Relaxed structures from a DFT study of the reaction BH* → B* + H* (decomposition of an adsorbed fragment; the group's H moves to a surface Ge atom that is bonded to its site) bridging neighbouring atoms of two dimers in one row (Si and Si) on otherwise clean Si0.5Ge0.5(001)-2×1, strained to the lattice of Si (−2.0%)

They can include metastable forms and reference structures, such as a clean host or a free molecule. Learned potentials proposed many of the starting structures, and made any amorphous part.

A slab (BGe56H33Si56), relaxed in r2SCAN+rVV10 with the first 64 atoms held:
146
Lattice="15.3748 0 0 0 15.3748 0 0 0 22.5" pbc="T T F"
H 1.922 0.803 6.033
H 5.766 0.766 6
H 9.609 0.803 6.033
H 13.453 0.766 6
H 1.922 3.04 6.033
H 9.609 3.04 6.033
H 5.766 3.078 6
H 13.453 3.078 6
H 1.922 4.647 6.033
H 5.766 4.647 6.033
H 9.609 4.61 6
H 13.453 4.61 6
H 1.922 6.884 6.033
H 5.766 6.884 6.033
H 9.609 6.921 6
H 13.453 6.921 6
H 1.922 8.453 6
H 5.766 8.453 6
H 9.609 8.453 6
H 13.453 8.491 6.033
H 13.453 10.728 6.033
H 1.922 10.765 6
H 5.766 10.765 6
H 9.609 10.765 6
H 1.922 12.335 6.033
H 5.766 12.335 6.033
H 9.609 12.297 6
H 13.453 12.335 6.033
H 1.922 14.571 6.033
H 5.766 14.571 6.033
H 9.609 14.609 6
H 13.453 14.571 6.033
Si 1.922 1.922 7.018
Ge 5.766 1.922 7.018
Si 9.609 1.922 7.018
Ge 13.453 1.922 7.018
Si 1.922 5.766 7.018
Si 5.766 5.766 7.018
Ge 9.609 5.766 7.018
Ge 13.453 5.766 7.018
Ge 1.922 9.609 7.018
Ge 5.766 9.609 7.018
Ge 9.609 9.609 7.018
Si 13.453 9.609 7.018
Si 1.922 13.453 7.018
Si 5.766 13.453 7.018
Ge 9.609 13.453 7.018
Si 13.453 13.453 7.018
Si 0 1.922 8.424
Ge 3.844 1.922 8.424
Si 7.687 1.922 8.424
Ge 11.531 1.922 8.424
Ge 0 5.766 8.424
Si 3.844 5.766 8.424
Ge 7.687 5.766 8.424
Ge 11.531 5.766 8.424
Ge 0 9.609 8.424
Si 3.844 9.609 8.424
Si 7.687 9.609 8.424
Si 11.531 9.609 8.424
Ge 0 13.453 8.424
Ge 3.844 13.453 8.424
Si 7.687 13.453 8.424
Si 11.531 13.453 8.424
Si 15.347 0.026 9.809
Si 11.549 3.848 9.849
Ge 15.29 3.813 9.844
Si 3.87 3.875 9.806
Si 0.006 7.69 9.822
Ge 3.854 7.683 9.799
Ge 7.705 7.711 9.837
Ge 11.59 7.712 9.838
Ge 3.82 11.508 9.828
Si 7.665 11.532 9.765
Si 11.541 11.536 9.763
Si 15.34 11.532 9.815
Si 7.707 15.373 9.791
Ge 7.642 3.821 9.854
Ge 11.568 15.336 9.88
Ge 3.885 15.371 9.877
Si 9.599 11.545 11.048
Si 1.893 0.034 11.123
Ge 1.929 3.818 11.145
Si 1.915 7.722 11.13
Si 1.861 11.516 11.142
Ge 9.61 3.834 11.226
Si 9.654 7.704 11.157
Si 9.581 15.331 11.19
Si 13.394 3.815 11.313
Ge 5.766 7.67 11.296
Ge 13.525 7.705 11.329
Ge 13.431 11.534 11.262
Ge 5.773 11.557 11.263
Ge 5.856 15.364 11.332
Si 13.511 15.358 11.309
Ge 5.72 3.872 11.362
Si 9.646 9.653 12.385
Si 1.941 1.889 12.509
Si 9.609 1.861 12.545
Ge 1.922 5.801 12.52
Si 1.889 9.617 12.479
Si 9.614 13.379 12.489
Ge 1.913 13.476 12.489
Ge 9.601 5.837 12.615
Si 13.444 1.897 12.696
Ge 5.685 9.618 12.727
Si 13.484 13.453 12.729
Ge 5.74 1.916 12.836
Ge 13.495 5.725 12.792
Si 13.461 9.638 12.763
Ge 5.808 13.423 12.848
Ge 5.819 5.818 12.892
Si 7.798 9.634 13.768
Ge 0.062 2.03 14.023
Si 3.667 9.514 14.043
Si 0.084 9.699 14.015
Ge 11.384 9.697 13.98
Ge 11.461 13.311 14.002
Si 3.689 1.788 14.077
Ge 11.476 1.776 14.071
Si 0.117 5.63 14.123
Si 7.875 13.241 14.109
Si 0.058 13.267 14.051
Si 3.741 13.62 14.091
Ge 7.805 2.016 14.17
Ge 3.754 5.964 14.182
Ge 11.505 5.974 14.182
Ge 7.834 5.959 14.317
Si 0.954 7.686 14.806
Ge 2.818 11.576 14.847
Ge 2.833 3.852 14.916
Si 10.563 3.87 14.858
Ge 0.923 15.306 14.904
Si 8.789 15.303 14.87
Si 8.636 8.018 15.442
Si 8.682 11.334 15.385
Si 0.522 11.481 15.535
Si 0.533 3.827 15.601
Si 3.152 7.808 15.617
Ge 3.301 0.012 15.725
Ge 11.046 15.237 15.713
Ge 8.343 3.9 15.791
Ge 11.052 7.9 15.84
Ge 11.095 11.512 15.789
B 7.66 9.707 15.876
H 6.47 9.717 16.033

A slab (BGe56H33Si56), relaxed in r2SCAN+rVV10 with the first 64 atoms held:
146
Lattice="15.3748 0 0 0 15.3748 0 0 0 22.5" pbc="T T F"
H 1.922 0.803 6.033
H 5.766 0.766 6
H 9.609 0.803 6.033
H 13.453 0.766 6
H 1.922 3.04 6.033
H 9.609 3.04 6.033
H 5.766 3.078 6
H 13.453 3.078 6
H 1.922 4.647 6.033
H 5.766 4.647 6.033
H 9.609 4.61 6
H 13.453 4.61 6
H 1.922 6.884 6.033
H 5.766 6.884 6.033
H 9.609 6.921 6
H 13.453 6.921 6
H 1.922 8.453 6
H 5.766 8.453 6
H 9.609 8.453 6
H 13.453 8.491 6.033
H 13.453 10.728 6.033
H 1.922 10.765 6
H 5.766 10.765 6
H 9.609 10.765 6
H 1.922 12.335 6.033
H 5.766 12.335 6.033
H 9.609 12.297 6
H 13.453 12.335 6.033
H 1.922 14.571 6.033
H 5.766 14.571 6.033
H 9.609 14.609 6
H 13.453 14.571 6.033
Si 1.922 1.922 7.018
Ge 5.766 1.922 7.018
Si 9.609 1.922 7.018
Ge 13.453 1.922 7.018
Si 1.922 5.766 7.018
Si 5.766 5.766 7.018
Ge 9.609 5.766 7.018
Ge 13.453 5.766 7.018
Ge 1.922 9.609 7.018
Ge 5.766 9.609 7.018
Ge 9.609 9.609 7.018
Si 13.453 9.609 7.018
Si 1.922 13.453 7.018
Si 5.766 13.453 7.018
Ge 9.609 13.453 7.018
Si 13.453 13.453 7.018
Si 0 1.922 8.424
Ge 3.844 1.922 8.424
Si 7.687 1.922 8.424
Ge 11.531 1.922 8.424
Ge 0 5.766 8.424
Si 3.844 5.766 8.424
Ge 7.687 5.766 8.424
Ge 11.531 5.766 8.424
Ge 0 9.609 8.424
Si 3.844 9.609 8.424
Si 7.687 9.609 8.424
Si 11.531 9.609 8.424
Ge 0 13.453 8.424
Ge 3.844 13.453 8.424
Si 7.687 13.453 8.424
Si 11.531 13.453 8.424
Si 15.322 0.028 9.813
Ge 7.691 3.818 9.847
Ge 15.334 3.818 9.845
Si 3.909 3.873 9.798
Si 11.593 3.85 9.848
Ge 3.806 7.683 9.807
Ge 7.666 7.715 9.838
Ge 11.549 7.712 9.837
Si 15.341 7.688 9.825
Ge 3.857 11.509 9.821
Si 7.693 11.531 9.755
Si 11.564 11.535 9.765
Si 15.366 11.531 9.811
Si 7.675 15.371 9.802
Ge 11.531 15.335 9.878
Ge 3.848 15.367 9.885
Si 9.622 11.537 11.046
Si 1.854 0.025 11.148
Ge 1.986 3.813 11.142
Si 1.861 7.713 11.148
Si 1.9 11.509 11.122
Ge 9.665 3.837 11.224
Si 9.608 7.71 11.156
Si 9.544 15.312 11.201
Si 13.465 0.008 11.297
Ge 5.772 3.857 11.338
Si 13.446 3.85 11.314
Ge 5.719 7.67 11.298
Ge 13.474 7.719 11.327
Ge 5.815 11.549 11.253
Ge 13.467 11.545 11.263
Ge 5.81 15.338 11.348
Si 9.658 9.652 12.394
Si 1.932 1.894 12.521
Si 9.605 1.852 12.541
Ge 1.929 5.782 12.54
Si 1.892 9.627 12.475
Ge 1.906 13.445 12.496
Si 9.554 13.355 12.499
Ge 9.665 5.839 12.605
Si 13.458 1.931 12.678
Ge 5.69 9.621 12.723
Si 13.498 13.479 12.703
Ge 5.724 1.916 12.82
Ge 13.473 5.754 12.814
Si 13.457 9.65 12.764
Ge 5.798 5.797 12.857
Ge 5.822 13.393 12.873
Si 7.804 9.638 13.766
Ge 11.47 13.255 13.948
Ge 0.053 1.878 14.037
Si 0.083 9.555 14.007
Si 3.672 9.703 14.034
Ge 11.395 9.737 14
Ge 7.79 1.766 14.126
Si 3.691 1.991 14.086
Ge 11.5 2.115 14.054
Si 0.1 5.926 14.122
Si 3.74 13.255 14.085
Si 0.046 13.574 14.07
Ge 3.774 5.636 14.221
Ge 11.483 5.952 14.217
Si 7.868 13.237 14.174
Ge 7.82 6.033 14.261
Si 0.961 3.906 14.846
Si 2.801 7.694 14.815
Si 0.942 11.567 14.786
Ge 10.57 15.365 14.828
Ge 2.86 15.299 14.883
Ge 8.787 3.869 14.985
Si 8.723 8.022 15.44
Si 8.641 11.329 15.392
Si 0.578 7.776 15.525
Si 8.316 15.219 15.522
Si 11.077 3.923 15.611
Ge 0.478 0.003 15.686
Ge 3.215 11.477 15.675
Ge 3.219 3.743 15.753
Ge 11.13 7.882 15.8
Ge 11.064 11.523 15.785
B 7.679 9.654 15.868
H 6.491 9.636 16.036

A slab (BGe56H35Si56), relaxed in r2SCAN+rVV10 with the first 64 atoms held:
148
Lattice="15.3748 0 0 0 15.3748 0 0 0 22.5" pbc="T T F"
H 1.922 0.803 6.033
H 5.766 0.766 6
H 9.609 0.803 6.033
H 13.453 0.766 6
H 1.922 3.04 6.033
H 9.609 3.04 6.033
H 5.766 3.078 6
H 13.453 3.078 6
H 1.922 4.647 6.033
H 5.766 4.647 6.033
H 9.609 4.61 6
H 13.453 4.61 6
H 1.922 6.884 6.033
H 5.766 6.884 6.033
H 9.609 6.921 6
H 13.453 6.921 6
H 1.922 8.453 6
H 5.766 8.453 6
H 9.609 8.453 6
H 13.453 8.491 6.033
H 13.453 10.728 6.033
H 1.922 10.765 6
H 5.766 10.765 6
H 9.609 10.765 6
H 1.922 12.335 6.033
H 5.766 12.335 6.033
H 9.609 12.297 6
H 13.453 12.335 6.033
H 1.922 14.571 6.033
H 5.766 14.571 6.033
H 9.609 14.609 6
H 13.453 14.571 6.033
Si 1.922 1.922 7.018
Ge 5.766 1.922 7.018
Si 9.609 1.922 7.018
Ge 13.453 1.922 7.018
Si 1.922 5.766 7.018
Si 5.766 5.766 7.018
Ge 9.609 5.766 7.018
Ge 13.453 5.766 7.018
Ge 1.922 9.609 7.018
Ge 5.766 9.609 7.018
Ge 9.609 9.609 7.018
Si 13.453 9.609 7.018
Si 1.922 13.453 7.018
Si 5.766 13.453 7.018
Ge 9.609 13.453 7.018
Si 13.453 13.453 7.018
Si 0 1.922 8.424
Ge 3.844 1.922 8.424
Si 7.687 1.922 8.424
Ge 11.531 1.922 8.424
Ge 0 5.766 8.424
Si 3.844 5.766 8.424
Ge 7.687 5.766 8.424
Ge 11.531 5.766 8.424
Ge 0 9.609 8.424
Si 3.844 9.609 8.424
Si 7.687 9.609 8.424
Si 11.531 9.609 8.424
Ge 0 13.453 8.424
Ge 3.844 13.453 8.424
Si 7.687 13.453 8.424
Si 11.531 13.453 8.424
Si 15.319 0.03 9.812
Ge 7.675 3.818 9.841
Ge 15.324 3.815 9.847
Si 3.9 3.872 9.797
Si 11.584 3.853 9.847
Ge 3.815 7.68 9.803
Ge 7.668 7.713 9.842
Ge 11.546 7.71 9.837
Si 15.351 7.682 9.818
Si 0 11.536 9.81
Ge 3.869 11.511 9.821
Si 7.703 11.528 9.766
Si 11.565 11.538 9.769
Si 7.669 15.373 9.798
Ge 11.531 15.339 9.872
Ge 3.843 15.369 9.882
Si 1.849 0.028 11.146
Ge 1.976 3.812 11.143
Si 1.871 7.712 11.142
Si 1.91 11.513 11.118
Si 9.634 11.54 11.072
Ge 9.645 3.827 11.209
Si 9.608 7.704 11.169
Si 9.543 15.331 11.188
Si 13.464 0.015 11.295
Ge 5.76 3.848 11.337
Si 13.434 3.833 11.319
Ge 5.72 7.674 11.301
Ge 13.485 7.697 11.308
Ge 5.822 11.552 11.261
Ge 13.476 11.556 11.257
Ge 5.8 15.353 11.341
Si 9.709 9.643 12.411
Si 1.919 1.894 12.523
Si 9.586 1.864 12.535
Ge 1.912 5.784 12.537
Si 1.933 9.627 12.462
Ge 1.901 13.447 12.496
Si 9.526 13.386 12.496
Ge 9.608 5.816 12.603
Si 13.429 1.922 12.696
Ge 5.722 9.62 12.713
Si 13.555 9.64 12.695
Si 13.506 13.489 12.695
Ge 5.72 1.915 12.825
Ge 13.471 5.745 12.801
Ge 5.761 5.786 12.841
Ge 5.807 13.415 12.85
Si 7.844 9.639 13.76
Ge 11.537 9.616 13.936
Ge 11.458 13.427 13.933
Ge 0.038 1.878 14.038
Si 0.134 9.555 13.99
Si 3.704 9.7 14.028
Ge 7.787 1.788 14.135
Si 3.681 1.992 14.083
Ge 11.458 2.067 14.075
Si 0.089 5.925 14.126
Si 3.74 13.268 14.079
Si 0.044 13.582 14.078
Ge 3.753 5.63 14.219
Ge 11.445 5.696 14.18
Si 7.84 13.397 14.165
Ge 7.748 5.969 14.28
Si 0.95 3.903 14.849
Si 2.811 7.699 14.811
Si 0.962 11.578 14.775
Ge 10.497 0.024 14.909
Ge 2.851 15.303 14.884
Ge 8.744 3.863 15.033
Ge 10.918 7.756 15.334
Si 8.451 11.392 15.318
Ge 10.864 11.502 15.269
Si 8.508 7.99 15.403
Si 0.585 7.781 15.521
Si 8.225 15.269 15.618
Ge 0.471 0.011 15.691
Si 11.051 3.839 15.669
Ge 3.233 11.479 15.661
Ge 3.206 3.739 15.754
B 7.607 9.688 15.897
H 6.416 9.676 16.039
H 11.498 7.9 16.749
H 11.503 11.524 16.665

A slab (BGe56H33Si56), relaxed in r2SCAN+rVV10 with the first 64 atoms held:
146
Lattice="15.3748 0 0 0 15.3748 0 0 0 22.5" pbc="T T F"
H 1.922 0.803 6.033
H 5.766 0.766 6
H 9.609 0.803 6.033
H 13.453 0.766 6
H 1.922 3.04 6.033
H 9.609 3.04 6.033
H 5.766 3.078 6
H 13.453 3.078 6
H 1.922 4.647 6.033
H 5.766 4.647 6.033
H 9.609 4.61 6
H 13.453 4.61 6
H 1.922 6.884 6.033
H 5.766 6.884 6.033
H 9.609 6.921 6
H 13.453 6.921 6
H 1.922 8.453 6
H 5.766 8.453 6
H 9.609 8.453 6
H 13.453 8.491 6.033
H 13.453 10.728 6.033
H 1.922 10.765 6
H 5.766 10.765 6
H 9.609 10.765 6
H 1.922 12.335 6.033
H 5.766 12.335 6.033
H 9.609 12.297 6
H 13.453 12.335 6.033
H 1.922 14.571 6.033
H 5.766 14.571 6.033
H 9.609 14.609 6
H 13.453 14.571 6.033
Si 1.922 1.922 7.018
Ge 5.766 1.922 7.018
Si 9.609 1.922 7.018
Ge 13.453 1.922 7.018
Si 1.922 5.766 7.018
Si 5.766 5.766 7.018
Ge 9.609 5.766 7.018
Ge 13.453 5.766 7.018
Ge 1.922 9.609 7.018
Ge 5.766 9.609 7.018
Ge 9.609 9.609 7.018
Si 13.453 9.609 7.018
Si 1.922 13.453 7.018
Si 5.766 13.453 7.018
Ge 9.609 13.453 7.018
Si 13.453 13.453 7.018
Si 0 1.922 8.424
Ge 3.844 1.922 8.424
Si 7.687 1.922 8.424
Ge 11.531 1.922 8.424
Ge 0 5.766 8.424
Si 3.844 5.766 8.424
Ge 7.687 5.766 8.424
Ge 11.531 5.766 8.424
Ge 0 9.609 8.424
Si 3.844 9.609 8.424
Si 7.687 9.609 8.424
Si 11.531 9.609 8.424
Ge 0 13.453 8.424
Ge 3.844 13.453 8.424
Si 7.687 13.453 8.424
Si 11.531 13.453 8.424
Si 15.321 0.03 9.81
Ge 7.672 3.819 9.839
Ge 15.326 3.814 9.845
Si 3.899 3.871 9.796
Si 11.583 3.854 9.847
Ge 3.815 7.679 9.801
Ge 7.673 7.714 9.85
Ge 11.544 7.71 9.841
Si 15.352 7.681 9.817
Si 0 11.535 9.808
Ge 3.868 11.512 9.819
Si 7.705 11.528 9.771
Si 11.563 11.537 9.771
Si 7.667 15.373 9.796
Ge 11.53 15.338 9.872
Ge 3.842 15.369 9.881
Si 1.849 0.027 11.146
Ge 1.976 3.81 11.142
Si 1.871 7.711 11.141
Si 1.909 11.512 11.117
Si 9.637 11.545 11.084
Ge 9.643 3.833 11.207
Si 9.615 7.717 11.188
Si 9.541 15.333 11.184
Si 13.466 0.015 11.29
Ge 5.757 3.846 11.336
Si 13.437 3.827 11.313
Ge 5.717 7.669 11.3
Ge 13.486 7.693 11.307
Ge 5.819 11.555 11.259
Ge 13.476 11.555 11.255
Ge 5.799 15.352 11.339
Si 9.696 9.656 12.444
Si 1.919 1.893 12.523
Si 9.584 1.868 12.527
Ge 1.912 5.783 12.535
Si 1.929 9.626 12.461
Ge 1.901 13.446 12.495
Si 9.518 13.392 12.504
Ge 9.596 5.825 12.617
Si 13.431 1.919 12.692
Ge 5.704 9.62 12.703
Si 13.556 9.637 12.691
Si 13.513 13.49 12.687
Ge 5.718 1.913 12.823
Ge 13.479 5.737 12.794
Ge 5.759 5.781 12.841
Ge 5.805 13.417 12.852
Si 7.81 9.641 13.762
Ge 11.473 13.417 13.927
Ge 0.037 1.874 14.038
Si 0.132 9.55 13.989
Ge 11.559 9.591 13.957
Si 3.697 9.701 14.027
Ge 7.787 1.783 14.129
Si 3.681 1.991 14.083
Ge 11.454 2.049 14.059
Si 0.092 5.92 14.124
Si 3.737 13.268 14.078
Si 0.044 13.58 14.076
Ge 3.751 5.631 14.217
Ge 11.461 5.66 14.176
Si 7.833 13.397 14.171
Ge 7.734 5.973 14.297
Si 0.951 3.899 14.849
Si 2.806 7.698 14.809
Si 0.956 11.575 14.773
Ge 10.501 0.006 14.897
Ge 2.85 15.303 14.885
Ge 8.739 3.86 15.026
Ge 10.924 7.723 15.338
Si 8.442 11.389 15.312
Ge 10.868 11.499 15.269
Si 8.512 7.995 15.396
Si 0.581 7.777 15.52
Si 8.231 15.27 15.62
Ge 0.469 0.008 15.691
Si 11.047 3.811 15.658
Ge 3.227 11.48 15.66
Ge 3.208 3.739 15.754
B 7.601 9.685 15.892
H 6.413 9.668 16.06

A slab (BGe56H33Si56), relaxed in r2SCAN+rVV10 with the first 64 atoms held:
146
Lattice="15.3748 0 0 0 15.3748 0 0 0 22.5" pbc="T T F"
H 1.922 0.803 6.033
H 5.766 0.766 6
H 9.609 0.803 6.033
H 13.453 0.766 6
H 1.922 3.04 6.033
H 9.609 3.04 6.033
H 5.766 3.078 6
H 13.453 3.078 6
H 1.922 4.647 6.033
H 5.766 4.647 6.033
H 9.609 4.61 6
H 13.453 4.61 6
H 1.922 6.884 6.033
H 5.766 6.884 6.033
H 9.609 6.921 6
H 13.453 6.921 6
H 1.922 8.453 6
H 5.766 8.453 6
H 9.609 8.453 6
H 13.453 8.491 6.033
H 13.453 10.728 6.033
H 1.922 10.765 6
H 5.766 10.765 6
H 9.609 10.765 6
H 1.922 12.335 6.033
H 5.766 12.335 6.033
H 9.609 12.297 6
H 13.453 12.335 6.033
H 1.922 14.571 6.033
H 5.766 14.571 6.033
H 9.609 14.609 6
H 13.453 14.571 6.033
Si 1.922 1.922 7.018
Ge 5.766 1.922 7.018
Si 9.609 1.922 7.018
Ge 13.453 1.922 7.018
Si 1.922 5.766 7.018
Si 5.766 5.766 7.018
Ge 9.609 5.766 7.018
Ge 13.453 5.766 7.018
Ge 1.922 9.609 7.018
Ge 5.766 9.609 7.018
Ge 9.609 9.609 7.018
Si 13.453 9.609 7.018
Si 1.922 13.453 7.018
Si 5.766 13.453 7.018
Ge 9.609 13.453 7.018
Si 13.453 13.453 7.018
Si 0 1.922 8.424
Ge 3.844 1.922 8.424
Si 7.687 1.922 8.424
Ge 11.531 1.922 8.424
Ge 0 5.766 8.424
Si 3.844 5.766 8.424
Ge 7.687 5.766 8.424
Ge 11.531 5.766 8.424
Ge 0 9.609 8.424
Si 3.844 9.609 8.424
Si 7.687 9.609 8.424
Si 11.531 9.609 8.424
Ge 0 13.453 8.424
Ge 3.844 13.453 8.424
Si 7.687 13.453 8.424
Si 11.531 13.453 8.424
Si 15.311 0.029 9.817
Ge 7.673 3.816 9.834
Si 11.561 3.846 9.837
Ge 15.302 3.816 9.845
Si 3.885 3.879 9.811
Ge 3.851 7.685 9.797
Ge 7.685 7.716 9.841
Ge 11.551 7.707 9.827
Si 15.346 7.687 9.815
Ge 3.878 11.503 9.833
Si 7.714 11.529 9.769
Si 11.565 11.542 9.757
Si 15.369 11.529 9.821
Si 7.673 15.373 9.796
Ge 11.531 15.337 9.872
Ge 3.841 15.372 9.889
Si 1.89 7.733 11.101
Si 1.909 11.516 11.134
Si 9.651 11.545 11.071
Si 1.84 0.042 11.154
Ge 1.939 3.821 11.161
Ge 9.634 3.84 11.212
Si 9.627 7.719 11.166
Si 9.547 15.329 11.186
Ge 5.761 3.848 11.33
Si 13.408 3.806 11.3
Ge 5.749 7.69 11.316
Ge 13.483 7.701 11.309
Ge 5.841 11.545 11.274
Ge 13.459 11.547 11.256
Ge 5.805 15.362 11.341
Si 13.46 15.366 11.305
Si 9.766 9.653 12.402
Si 9.59 1.869 12.519
Ge 1.985 5.844 12.518
Si 1.99 9.606 12.469
Si 9.552 13.39 12.499
Ge 1.902 13.458 12.506
Si 1.911 1.902 12.559
Ge 9.639 5.833 12.597
Si 13.411 1.904 12.692
Si 13.403 9.635 12.71
Si 13.458 13.462 12.709
Ge 5.744 1.924 12.831
Ge 13.369 5.723 12.756
Ge 5.796 5.782 12.829
Ge 5.773 9.63 12.757
Ge 5.82 13.424 12.848
Si 7.935 9.657 13.759
Si 0.043 9.633 13.911
Si 0.021 5.701 14.025
Si 3.74 9.696 14.041
Ge 11.439 13.25 13.997
Ge 0 1.797 14.075
Ge 7.813 1.791 14.135
Si 3.703 2.002 14.092
Ge 11.446 2.029 14.065
Ge 11.461 9.587 14.102
Si 3.753 13.302 14.075
Si 0.022 13.528 14.069
Si 7.859 13.45 14.146
Ge 3.774 5.684 14.174
Ge 11.414 5.819 14.237
Ge 7.783 5.955 14.266
Si 1.041 3.771 14.833
Si 0.911 7.677 14.769
Si 1.028 11.565 14.771
Ge 2.861 15.322 14.902
Ge 10.547 15.311 14.859
Ge 8.788 3.859 15.048
Si 3.236 7.746 15.245
Si 8.627 7.958 15.341
Si 8.501 11.444 15.27
Si 11.088 3.843 15.62
Ge 3.282 11.492 15.644
Si 8.275 15.283 15.618
Ge 3.279 3.783 15.731
Ge 11.008 11.464 15.683
Ge 0.473 15.31 15.701
Ge 11.113 7.767 15.755
B 7.971 9.7 15.87
H 3.47 7.838 16.715

A slab (BGe56H33Si56), relaxed in r2SCAN+rVV10 with the first 64 atoms held:
146
Lattice="15.3748 0 0 0 15.3748 0 0 0 22.5" pbc="T T F"
H 1.922 0.803 6.033
H 5.766 0.766 6
H 9.609 0.803 6.033
H 13.453 0.766 6
H 1.922 3.04 6.033
H 9.609 3.04 6.033
H 5.766 3.078 6
H 13.453 3.078 6
H 1.922 4.647 6.033
H 5.766 4.647 6.033
H 9.609 4.61 6
H 13.453 4.61 6
H 1.922 6.884 6.033
H 5.766 6.884 6.033
H 9.609 6.921 6
H 13.453 6.921 6
H 1.922 8.453 6
H 5.766 8.453 6
H 9.609 8.453 6
H 13.453 8.491 6.033
H 13.453 10.728 6.033
H 1.922 10.765 6
H 5.766 10.765 6
H 9.609 10.765 6
H 1.922 12.335 6.033
H 5.766 12.335 6.033
H 9.609 12.297 6
H 13.453 12.335 6.033
H 1.922 14.571 6.033
H 5.766 14.571 6.033
H 9.609 14.609 6
H 13.453 14.571 6.033
Si 1.922 1.922 7.018
Ge 5.766 1.922 7.018
Si 9.609 1.922 7.018
Ge 13.453 1.922 7.018
Si 1.922 5.766 7.018
Si 5.766 5.766 7.018
Ge 9.609 5.766 7.018
Ge 13.453 5.766 7.018
Ge 1.922 9.609 7.018
Ge 5.766 9.609 7.018
Ge 9.609 9.609 7.018
Si 13.453 9.609 7.018
Si 1.922 13.453 7.018
Si 5.766 13.453 7.018
Ge 9.609 13.453 7.018
Si 13.453 13.453 7.018
Si 0 1.922 8.424
Ge 3.844 1.922 8.424
Si 7.687 1.922 8.424
Ge 11.531 1.922 8.424
Ge 0 5.766 8.424
Si 3.844 5.766 8.424
Ge 7.687 5.766 8.424
Ge 11.531 5.766 8.424
Ge 0 9.609 8.424
Si 3.844 9.609 8.424
Si 7.687 9.609 8.424
Si 11.531 9.609 8.424
Ge 0 13.453 8.424
Ge 3.844 13.453 8.424
Si 7.687 13.453 8.424
Si 11.531 13.453 8.424
Si 15.311 0.028 9.815
Ge 7.672 3.818 9.838
Ge 15.321 3.815 9.844
Si 3.892 3.87 9.794
Si 11.583 3.851 9.844
Ge 3.82 7.684 9.807
Ge 7.675 7.716 9.846
Ge 11.56 7.707 9.828
Si 15.348 7.685 9.824
Si 0 11.534 9.812
Ge 3.877 11.507 9.829
Si 7.702 11.529 9.768
Si 11.579 11.54 9.763
Si 7.668 15.373 9.798
Ge 11.53 15.339 9.871
Ge 3.835 15.37 9.882
Si 1.842 0.029 11.148
Ge 1.97 3.811 11.143
Si 1.871 7.718 11.143
Si 1.912 11.513 11.12
Si 9.645 11.556 11.052
Ge 9.642 3.827 11.201
Si 9.629 7.72 11.157
Si 9.544 15.334 11.186
Si 13.455 0.001 11.303
Ge 5.752 3.84 11.328
Si 13.432 3.827 11.314
Ge 5.728 7.691 11.312
Ge 13.479 7.704 11.322
Ge 5.832 11.54 11.282
Ge 13.478 11.55 11.265
Ge 5.795 15.355 11.336
Si 9.751 9.666 12.379
Si 1.913 1.895 12.527
Si 9.588 1.87 12.533
Ge 1.904 5.786 12.528
Si 1.924 9.629 12.47
Ge 1.893 13.448 12.496
Si 9.551 13.39 12.495
Ge 9.618 5.825 12.578
Si 13.425 1.917 12.691
Si 13.502 9.641 12.724
Si 13.468 13.475 12.708
Ge 5.714 1.914 12.826
Ge 13.468 5.737 12.794
Ge 5.728 5.781 12.821
Ge 5.732 9.618 12.766
Ge 5.793 13.42 12.851
Si 7.917 9.654 13.748
Ge 0.026 1.86 14.043
Si 0.108 9.542 13.991
Si 3.689 9.709 14.047
Ge 11.498 9.761 14.018
Ge 11.439 13.28 13.988
Ge 7.783 1.763 14.129
Si 3.677 1.998 14.087
Ge 11.457 2.038 14.07
Si 0.086 5.906 14.118
Si 3.728 13.277 14.082
Si 7.846 13.454 14.129
Si 0.026 13.563 14.068
Ge 3.734 5.639 14.217
Ge 11.437 5.687 14.172
Ge 7.738 5.895 14.219
Si 0.944 3.883 14.849
Si 2.793 7.706 14.821
Si 0.941 11.562 14.777
Ge 2.841 15.311 14.887
Ge 10.541 15.33 14.862
Ge 8.756 3.821 15.038
Ge 10.95 7.783 15.293
Si 8.5 7.924 15.301
Si 8.495 11.444 15.261
Si 0.565 7.765 15.513
Si 8.269 15.27 15.618
Si 11.059 3.822 15.661
Ge 3.212 11.492 15.669
Ge 11.01 11.505 15.708
Ge 0.458 15.364 15.688
Ge 3.203 3.745 15.756
B 7.983 9.708 15.871
H 11.416 7.88 16.754
